Relaxed structures: Bi(0001) on ZrN(110) (rock salt structure)

The metal film is strained to fit the substrate, and the learned potential PET-MAD placed it. DFT then relaxed the substrate's upper half and the film's two nearest planes, with the rest of the film rigid.

The substrate's slab alone (42 N and 42 Zr atoms), relaxed in r2SCAN+rVV10:
84
Lattice="0 4.5771 0 -22.6557 0 0 0 0 31.4461" pbc="T T F"
N -21.037 0 5.5
N -17.8 0 5.5
N -14.564 0 5.5
N -11.327 0 5.5
N -8.091 0 5.5
N -4.854 0 5.5
N -1.617 0 5.5
Zr -21.036 2.29 5.529
Zr -17.8 2.29 5.529
Zr -14.563 2.29 5.529
Zr -11.327 2.29 5.529
Zr -8.09 2.29 5.529
Zr -4.854 2.29 5.529
Zr -1.617 2.29 5.529
Zr -19.418 0.001 6.931
Zr -16.181 0.001 6.931
Zr -12.945 0.001 6.931
Zr -9.709 0.001 6.931
Zr -6.472 0.001 6.931
Zr -3.235 0.001 6.931
Zr 0.001 0.001 6.931
N -19.418 2.29 6.994
N -16.182 2.29 6.994
N -12.945 2.29 6.994
N -9.709 2.29 6.994
N -6.472 2.29 6.994
N -3.236 2.29 6.994
N 0.001 2.29 6.994
N -21.037 0 8.634
N -17.801 0 8.634
N -14.564 0 8.634
N -11.328 0 8.634
N -8.091 0 8.634
N -4.855 0 8.634
N -1.618 0 8.634
Zr -21.037 2.289 8.633
Zr -17.801 2.289 8.633
Zr -14.564 2.289 8.633
Zr -11.328 2.289 8.633
Zr -8.091 2.289 8.633
Zr -4.855 2.289 8.633
Zr -1.618 2.289 8.633
N -19.419 2.288 10.249
N -16.182 2.288 10.249
N -12.946 2.288 10.249
N -9.709 2.288 10.249
N -6.473 2.288 10.249
N -3.236 2.288 10.249
N 0 2.288 10.249
Zr -19.419 0 10.292
Zr -16.182 0 10.292
Zr -12.946 0 10.292
Zr -9.709 0 10.292
Zr -6.473 0 10.292
Zr -3.236 0 10.292
Zr 0 0 10.292
N -21.038 4.576 11.917
N -17.801 4.576 11.917
N -14.565 4.576 11.917
N -11.328 4.576 11.917
N -8.092 4.576 11.917
N -4.855 4.576 11.917
N -1.619 4.576 11.917
Zr -21.038 2.288 11.969
Zr -17.801 2.288 11.969
Zr -14.565 2.288 11.969
Zr -11.328 2.288 11.969
Zr -8.092 2.288 11.969
Zr -4.855 2.288 11.969
Zr -1.619 2.288 11.969
N -19.419 2.288 13.399
N -16.183 2.288 13.399
N -12.946 2.288 13.399
N -9.71 2.288 13.399
N -6.473 2.288 13.399
N -3.237 2.288 13.399
N 0 2.288 13.399
Zr -19.42 4.576 13.375
Zr -16.183 4.576 13.375
Zr -12.947 4.576 13.375
Zr -9.71 4.576 13.375
Zr -6.474 4.576 13.375
Zr -3.237 4.576 13.375
Zr 0 4.576 13.375

The strained film alone (36 Bi atoms), relaxed in r2SCAN+rVV10:
36
Lattice="0 4.5771 0 -22.6557 0 0 0 0 31.4461" pbc="T T F"
Bi -22.619 0.635 15.41
Bi -15.066 0.635 15.41
Bi -7.515 0.635 15.41
Bi -18.843 2.923 15.41
Bi -11.29 2.923 15.41
Bi -3.739 2.923 15.41
Bi -20.066 0.636 17.046
Bi -12.514 0.636 17.046
Bi -4.962 0.636 17.046
Bi -16.29 2.924 17.046
Bi -8.738 2.924 17.046
Bi -1.186 2.924 17.046
Bi -17.44 0.627 19.58
Bi -9.888 0.627 19.58
Bi -2.336 0.627 19.58
Bi -21.216 2.915 19.58
Bi -13.664 2.915 19.58
Bi -6.112 2.915 19.58
Bi -22.475 0.627 21.193
Bi -14.923 0.627 21.193
Bi -7.371 0.627 21.193
Bi -18.699 2.915 21.193
Bi -11.147 2.915 21.193
Bi -3.595 2.915 21.193
Bi -19.957 0.627 23.591
Bi -12.405 0.627 23.591
Bi -4.854 0.627 23.591
Bi -16.181 2.915 23.591
Bi -8.63 2.915 23.591
Bi -1.078 2.915 23.591
Bi -17.44 0.627 25.204
Bi -9.888 0.627 25.204
Bi -2.336 0.627 25.204
Bi -21.216 2.915 25.204
Bi -13.664 2.915 25.204
Bi -6.112 2.915 25.204
